Relaxed point defects in TlSmW2O8 (C2/c)

Each is one defect in a periodic cell, named by the atoms that it adds and removes. Nearby atoms may have rearranged, and its site needn't be the most stable one. Unless it was free, the lattice is the bulk crystal's, which may come from another functional.

Nb in place of one W atom (NbO64Sm8Tl8W15, charge -1), loosely relaxed in r2SCAN:
96
Lattice="-10.7703 0 0.0545 -0.9309 0 -11.5277 4.9197 -10.6064 -5.7911" pbc="T T T"
W -0.454 -10.596 -15.95
Tl 2.738 -8.376 -15.859
W -4.801 -10.587 -15.735
O -0.307 -8.943 -15.175
O -6.872 -6.078 -14.754
O -3.456 -9.473 -14.55
O 1.102 -6.475 -14.337
O -6.186 -9.842 -14.041
O -2.018 -6.976 -13.643
O 1.98 -9.817 -13.334
O -3.398 -4.49 -13.311
Sm 0.335 -8.177 -12.967
Tl -5.131 -7.456 -12.95
Nb -8.296 -5.314 -12.981
W -1.88 -5.322 -12.865
Sm -5.098 -2.914 -12.94
O -1.39 -9.775 -12.616
O -6.712 -4.456 -12.529
O 2.545 -7.067 -12.26
O -2.761 -1.666 -12.275
O -3.993 -9.843 -11.852
O -0.543 -6.428 -11.671
O -9.421 -4.493 -11.699
O -5.927 -1.128 -11.653
O -1.353 -4.174 -11.377
O -6.711 -9.492 -11.347
O -3.264 -6.073 -11.18
O -8.64 -0.752 -11.146
O 0.886 -8.956 -10.757
O -4.461 -3.637 -10.743
O -5.855 -6.135 -10.399
O -0.468 -0.817 -10.431
W -5.37 -10.598 -10.157
W 0.045 -5.263 -10.203
Tl -2.136 -8.393 -10.087
Sm -7.567 -7.722 -10.068
Tl -7.551 -3.164 -10.103
Sm -2.158 -2.416 -10.081
W -4.336 -5.295 -9.972
O 1.519 -6.139 -9.69
O -3.855 -0.828 -9.726
O -5.223 -8.944 -9.383
O 0.128 -3.619 -9.393
O -1.075 -6.037 -9.003
O -6.453 -0.752 -8.954
O 2.387 -9.49 -8.812
O -2.996 -4.18 -8.787
O -3.779 -6.437 -8.486
O -9.176 -1.109 -8.448
O -0.329 -9.855 -8.306
O -5.703 -4.55 -8.287
O -6.935 -6.971 -7.856
O -1.548 -1.674 -7.878
O -2.927 -9.779 -7.538
O -8.302 -4.472 -7.53
W -2.42 -5.324 -7.312
W -7.826 0 -7.263
Sm -4.622 -8.196 -7.187
Tl 0.761 -7.47 -7.231
Sm 0.775 -2.886 -7.215
Tl -4.627 -2.196 -7.188
W -6.792 -5.316 -7.085
W -1.411 -0.019 -7.103
O -0.909 -4.485 -6.862
O -6.314 -9.779 -6.831
O -2.289 -6.977 -6.527
O -7.686 -1.659 -6.492
O 1.856 -9.851 -6.118
O -3.508 -4.548 -6.113
O -5.438 -6.425 -5.905
O -0.069 -1.131 -5.914
O -0.859 -9.48 -5.613
O -6.231 -4.174 -5.6
O 2.607 -6.06 -5.47
O -2.788 -0.77 -5.409
O -4.012 -8.93 -4.984
O 1.366 -3.634 -5.043
O -0.008 -6.108 -4.69
O -5.391 -0.841 -4.641
W -4.876 -5.285 -4.416
Sm -1.674 -7.708 -4.316
Tl -1.678 -3.137 -4.314
Sm -7.1 -2.432 -4.292
W 1.53 -5.295 -4.248
W -3.875 -0.007 -4.204
O -3.348 -6.106 -3.979
O -8.77 -0.823 -3.935
O -4.749 -3.631 -3.636
O -0.603 -0.762 -3.222
O -7.957 -4.162 -3.025
O -3.32 -1.131 -2.71
O 0.131 -4.549 -2.539
O -6.488 -1.665 -2.093
W -1.979 -0.015 -1.526
Tl -9.509 -2.252 -1.369
W -6.333 -0.015 -1.313

Nb in place of one W atom (NbO64Sm8Tl8W15, charge +1), loosely relaxed in r2SCAN:
96
Lattice="-10.7703 0 0.0545 -0.9309 0 -11.5277 4.9197 -10.6064 -5.7911" pbc="T T T"
W -0.463 -10.581 -15.95
Tl 2.751 -8.544 -15.925
W -4.817 -10.581 -15.724
O -0.342 -8.928 -15.177
O -6.799 -6.135 -14.72
O -3.478 -9.474 -14.519
O 1.046 -6.545 -14.407
O -6.2 -9.832 -14.028
O -2.025 -6.974 -13.603
Nb -8.179 -5.642 -13.403
O 1.959 -9.804 -13.332
O -3.387 -4.465 -13.287
Sm 0.269 -8.218 -12.959
Tl -4.971 -7.582 -12.889
W -1.866 -5.302 -12.88
Sm -5.058 -2.843 -12.923
O -1.407 -9.804 -12.584
O -6.852 -4.361 -12.529
O 2.457 -7.103 -12.303
O -2.809 -1.671 -12.27
O -8.258 -4.168 -12.042
O -4.003 -9.867 -11.832
O -0.438 -6.343 -11.711
O -5.942 -1.121 -11.642
O -1.277 -4.163 -11.384
O -6.724 -9.464 -11.331
O -3.216 -6.047 -11.15
O -8.652 -0.737 -11.138
O 0.86 -8.927 -10.732
O -4.478 -3.64 -10.736
O -5.849 -6.148 -10.439
O -0.487 -0.803 -10.426
W -5.39 -10.598 -10.143
Tl -2.216 -8.548 -10.052
Sm -7.608 -7.694 -10.057
W -0.118 -5.32 -10.103
Sm -2.173 -2.398 -10.077
W 1.028 -10.589 -9.99
W -4.343 -5.301 -9.972
O 1.506 -5.975 -9.845
Tl -7.466 -3.072 -9.807
O -3.861 -0.803 -9.719
O -5.214 -8.949 -9.375
O 0.051 -3.649 -9.382
O -1.108 -6.184 -8.898
O -6.458 -0.724 -8.936
O 2.383 -9.48 -8.806
O -2.975 -4.204 -8.789
O -3.819 -6.429 -8.465
O -9.192 -1.114 -8.443
O -0.347 -9.864 -8.302
O -5.718 -4.562 -8.272
O -6.968 -6.963 -7.859
O -1.559 -1.656 -7.873
O -2.946 -9.785 -7.54
O -8.319 -4.449 -7.538
W -2.485 -5.332 -7.276
W -7.839 -0.027 -7.254
Sm -4.634 -8.2 -7.174
Tl 0.767 -7.554 -7.173
Sm 0.701 -2.871 -7.233
Tl -4.622 -2.138 -7.187
W -6.827 -5.314 -7.075
W -1.43 0.001 -7.09
O -0.977 -4.496 -6.851
O -6.321 -9.789 -6.805
O -2.371 -6.973 -6.484
O -7.698 -1.683 -6.49
O 1.851 -9.85 -6.118
O -3.581 -4.533 -6.065
O -5.468 -6.432 -5.866
O -0.103 -1.118 -5.901
O -0.865 -9.47 -5.62
O -6.242 -4.174 -5.591
O 2.551 -6.04 -5.511
O -2.804 -0.738 -5.404
O 1.242 -3.638 -5.09
O -4.025 -8.919 -4.959
O -0.072 -6.135 -4.731
O -5.4 -0.839 -4.639
W -4.81 -5.254 -4.477
Sm -1.695 -7.736 -4.305
W 1.444 -5.278 -4.328
Tl -1.654 -3.081 -4.302
Sm -7.091 -2.423 -4.301
O -3.318 -6.062 -3.976
O -8.797 -0.85 -3.921
O -4.795 -3.659 -3.59
O -0.62 -0.755 -3.198
O -8.004 -4.235 -3.123
O -3.332 -1.123 -2.712
O 0.134 -4.565 -2.579
O -6.513 -1.665 -2.093
W -1.981 -0.017 -1.532
Tl -9.361 -2.192 -1.388
W -6.35 -0.019 -1.305

Nb in place of one W atom (NbO64Sm8Tl8W15, charge +3), loosely relaxed in r2SCAN:
96
Lattice="-10.7703 0 0.0545 -0.9309 0 -11.5277 4.9197 -10.6064 -5.7911" pbc="T T T"
Tl 2.7 -8.508 -15.952
W -4.887 -10.567 -15.706
O -0.434 -9.076 -15.119
O -6.814 -6.115 -14.696
O -3.476 -9.566 -14.535
O 1.131 -6.559 -14.441
O -6.096 -9.933 -14.042
O -1.999 -7.019 -13.593
O 2.034 -9.74 -13.371
Nb -8.117 -5.603 -13.406
O -3.381 -4.515 -13.298
Sm 0.277 -8.216 -12.957
Tl -4.936 -7.575 -12.859
W -1.858 -5.339 -12.874
Sm -4.99 -2.858 -12.943
O -1.364 -9.901 -12.644
O -6.839 -4.3 -12.426
O 2.442 -6.994 -12.257
O -2.79 -1.676 -12.295
O -3.978 -9.877 -11.839
O -8.049 -3.877 -11.774
O -0.423 -6.353 -11.702
O -6.002 -1.212 -11.641
O -6.702 -9.445 -11.359
O -1.267 -4.173 -11.388
O -3.204 -6.049 -11.149
O -8.683 -0.875 -11.054
O 0.853 -8.916 -10.747
O -4.456 -3.625 -10.734
O -5.842 -6.125 -10.444
O -0.541 -0.78 -10.442
W -5.39 -0.067 -10.196
W -5.389 -10.574 -10.137
Tl -2.199 -8.51 -10.061
Sm -7.595 -7.675 -10.058
W -0.104 -5.316 -10.104
Sm -2.178 -2.427 -10.079
W 1.026 -10.58 -10.007
W -4.335 -5.291 -9.978
O 1.52 -5.954 -9.849
Tl -7.841 -2.727 -9.785
O -3.867 -0.835 -9.714
O -5.232 -8.918 -9.38
O 0.126 -3.619 -9.415
O -6.516 -0.997 -9.018
O -1.09 -6.172 -8.891
O 2.358 -9.457 -8.793
O -2.951 -4.216 -8.776
O -3.802 -6.44 -8.477
O -9.129 -1.269 -8.496
O -0.377 -9.869 -8.316
O -5.635 -4.545 -8.277
O -7.003 -6.867 -7.884
O -1.561 -1.668 -7.858
O -8.206 -4.195 -7.775
O -2.991 -9.854 -7.5
W -2.469 -5.366 -7.284
Sm -4.638 -8.193 -7.205
Tl 0.752 -7.571 -7.191
Sm 0.645 -2.899 -7.156
Tl -4.584 -2.141 -7.156
W -7.827 -0.073 -7.24
W -6.812 -5.222 -7.13
W -1.412 -0.008 -7.089
O -6.376 -9.737 -6.799
O -0.963 -4.543 -6.826
O -2.367 -7.006 -6.49
O -7.729 -1.706 -6.448
O 1.778 -9.924 -6.092
O -3.571 -4.572 -6.05
O -5.509 -6.41 -5.892
O -0.103 -1.111 -5.885
O -0.88 -9.542 -5.618
O 2.521 -5.885 -5.6
O -6.236 -4.141 -5.609
O -2.79 -0.696 -5.434
O -3.994 -8.971 -5.011
O 1.217 -3.599 -4.999
O -0.038 -6.175 -4.713
O -5.385 -0.851 -4.653
W -4.779 -5.248 -4.526
Sm -1.678 -7.788 -4.301
W 1.438 -5.264 -4.302
Tl -1.664 -3.061 -4.282
Sm -7.101 -2.409 -4.276
O -3.354 -6.14 -3.98
O -8.804 -0.825 -3.908
O -4.774 -3.693 -3.585
O -0.626 -0.719 -3.183
O -8.033 -4.196 -2.991
O -3.328 -1.114 -2.731
O 0.141 -4.609 -2.577
O -6.502 -1.687 -2.118
W -2.006 -0.011 -1.533
Tl -9.523 -2.128 -1.439
W -6.365 -0.053 -1.33

Nb in place of one W atom (NbO64Sm8Tl8W15, atomic moments summing to 0.8 μB), loosely relaxed in r2SCAN:
96
Lattice="-10.7703 0 0.0545 -0.9309 0 -11.5277 4.9197 -10.6064 -5.7911" pbc="T T T"
W -0.459 -10.587 -15.958
Tl 2.728 -8.4 -15.888
W -4.808 -10.604 -15.756
O -0.319 -8.929 -15.188
O -6.92 -6.023 -14.744
O -3.476 -9.47 -14.552
O 1.117 -6.457 -14.346
O -6.178 -9.851 -14.047
O -2.011 -6.954 -13.655
O 1.994 -9.78 -13.329
O -3.408 -4.491 -13.31
Nb -8.191 -5.364 -13.053
Sm 0.325 -8.172 -12.968
Tl -5.059 -7.526 -12.95
W -1.901 -5.32 -12.852
Sm -5.076 -2.89 -12.937
Tl -10.286 -2.655 -12.858
O -1.391 -9.766 -12.626
O -6.674 -4.468 -12.53
O -2.755 -1.679 -12.276
O 2.53 -7.032 -12.228
O -3.989 -9.853 -11.848
O -9.407 -4.434 -11.758
O -0.538 -6.4 -11.676
O -5.939 -1.132 -11.651
O -1.307 -4.125 -11.404
O -6.697 -9.488 -11.339
O -3.221 -6.037 -11.186
O -8.667 -0.79 -11.183
O 0.881 -8.942 -10.75
O -4.454 -3.63 -10.734
O -5.825 -6.147 -10.401
O -0.479 -0.825 -10.446
W 0.041 -5.251 -10.195
Tl -2.133 -8.4 -10.07
Sm -2.173 -2.396 -10.068
W 1.045 -10.602 -9.995
Sm -7.542 -7.727 -10.045
W -4.322 -5.289 -9.969
Tl -7.5 -3.14 -10.05
O 1.551 -6.086 -9.74
O -3.863 -0.815 -9.72
O -5.231 -8.954 -9.373
O 0.137 -3.605 -9.401
O -1.059 -6.031 -8.999
O -6.461 -0.737 -8.957
O 2.395 -9.489 -8.807
O -2.991 -4.176 -8.777
O -3.762 -6.437 -8.491
O -9.168 -1.113 -8.467
O -0.331 -9.883 -8.304
O -5.691 -4.563 -8.287
O -6.939 -6.971 -7.85
O -1.557 -1.662 -7.87
O -2.928 -9.77 -7.552
O -8.294 -4.463 -7.532
W -2.423 -5.32 -7.3
W -7.825 0 -7.271
Sm -4.622 -8.198 -7.186
Tl 0.767 -7.498 -7.239
Sm 0.776 -2.879 -7.215
Tl -4.615 -2.18 -7.188
W -6.791 -5.314 -7.085
W -1.408 -0.007 -7.1
O -0.916 -4.476 -6.86
O -6.316 -9.773 -6.819
O -2.284 -6.975 -6.525
O -7.688 -1.66 -6.505
O 1.853 -9.864 -6.122
O -3.515 -4.558 -6.091
O -5.449 -6.425 -5.892
O -0.073 -1.13 -5.904
O -0.878 -9.489 -5.619
O -6.231 -4.168 -5.598
O 2.595 -6.043 -5.466
O -2.785 -0.749 -5.412
O -4.001 -8.946 -4.999
O 1.373 -3.625 -5.044
O -0.027 -6.086 -4.683
O -5.386 -0.838 -4.649
W -4.876 -5.272 -4.421
Sm -1.683 -7.718 -4.333
W 1.509 -5.285 -4.253
Tl -1.69 -3.108 -4.329
Sm -7.089 -2.408 -4.318
W -10.289 -0.008 -4.345
O -3.381 -6.133 -3.964
O -8.771 -0.844 -3.914
O -4.738 -3.626 -3.638
O -0.59 -0.783 -3.193
O -8.022 -4.091 -2.966
O -3.308 -1.132 -2.719
O 0.13 -4.507 -2.522
O -6.53 -1.687 -2.086
W -1.966 -0.024 -1.525
W -6.353 -0.028 -1.317

Nb in place of one W atom (NbO64Sm8Tl8W15, charge +2, atomic moments summing to 0.9 μB), loosely relaxed in r2SCAN:
96
Lattice="-10.7703 0 0.0545 -0.9309 0 -11.5277 4.9197 -10.6064 -5.7911" pbc="T T T"
Tl 2.734 -8.588 -15.95
W -0.479 -10.593 -15.944
W -4.821 -10.581 -15.724
O -0.384 -8.942 -15.163
O -6.811 -6.226 -14.785
O -3.481 -9.487 -14.514
O 1.062 -6.616 -14.444
O -6.19 -9.835 -14.03
O -2.025 -6.994 -13.591
Nb -8.171 -5.769 -13.526
O 1.969 -9.756 -13.335
O -3.38 -4.48 -13.288
W 3.484 -10.587 -12.88
Sm 0.229 -8.241 -12.941
Tl -4.946 -7.607 -12.878
W -1.864 -5.321 -12.875
Sm -4.964 -2.802 -12.922
O -1.411 -9.83 -12.581
O -6.715 -4.485 -12.572
O 2.465 -7.066 -12.274
O -2.786 -1.665 -12.286
O -7.947 -4.16 -12.122
O -4.016 -9.866 -11.831
O -0.442 -6.335 -11.711
O -5.952 -1.148 -11.625
O -1.275 -4.145 -11.393
O -6.72 -9.442 -11.336
O -3.217 -6.029 -11.139
O -8.66 -0.763 -11.126
O 0.831 -8.911 -10.724
O -4.47 -3.618 -10.727
O -5.863 -6.112 -10.453
O -0.497 -0.792 -10.433
W -5.391 -10.579 -10.147
W -0.122 -5.285 -10.108
Sm -2.181 -2.383 -10.061
W 1.008 -10.577 -9.992
Tl -2.202 -8.496 -10.04
Sm -7.598 -7.682 -10.044
W -4.354 -5.284 -9.967
O 1.526 -5.901 -9.908
Tl -7.518 -2.99 -9.747
O -3.863 -0.787 -9.718
O -5.231 -8.929 -9.374
O 0.047 -3.616 -9.383
O -1.091 -6.162 -8.895
O -6.468 -0.763 -8.933
O 2.371 -9.46 -8.807
O -2.981 -4.195 -8.772
O -3.819 -6.422 -8.471
O -9.189 -1.129 -8.445
O -0.356 -9.883 -8.302
O -5.727 -4.555 -8.267
O -6.994 -6.948 -7.854
O -1.581 -1.641 -7.865
O -2.959 -9.828 -7.534
O -8.334 -4.431 -7.519
W 2.938 -10.604 -7.337
W -2.474 -5.338 -7.284
Sm -4.623 -8.205 -7.179
Tl 0.765 -7.569 -7.181
Sm 0.688 -2.857 -7.215
Tl -4.609 -2.141 -7.17
W -7.853 -0.04 -7.243
W -6.84 -5.303 -7.071
O -6.321 -9.776 -6.814
O -0.98 -4.491 -6.838
O -2.356 -6.981 -6.502
O -7.728 -1.692 -6.472
O 1.834 -9.865 -6.131
O -3.581 -4.551 -6.052
O -5.475 -6.437 -5.878
O -0.123 -1.107 -5.893
O -0.868 -9.494 -5.627
O -6.241 -4.172 -5.579
O 2.541 -6.002 -5.488
O -2.816 -0.705 -5.412
O 1.26 -3.611 -5.052
O -3.999 -8.924 -4.969
O -0.083 -6.121 -4.733
O -5.402 -0.858 -4.636
W -4.775 -5.257 -4.521
Sm -1.692 -7.763 -4.31
W 1.416 -5.257 -4.312
Tl -1.677 -3.042 -4.313
Sm -7.108 -2.425 -4.278
O -3.316 -6.086 -3.971
O -8.805 -0.837 -3.922
O -4.806 -3.717 -3.542
O -0.619 -0.739 -3.194
O -8.027 -4.241 -3.022
O -3.311 -1.114 -2.732
O 0.145 -4.595 -2.579
O -6.475 -1.705 -2.083
Tl -9.549 -2.127 -1.398
W -6.356 -0.051 -1.306
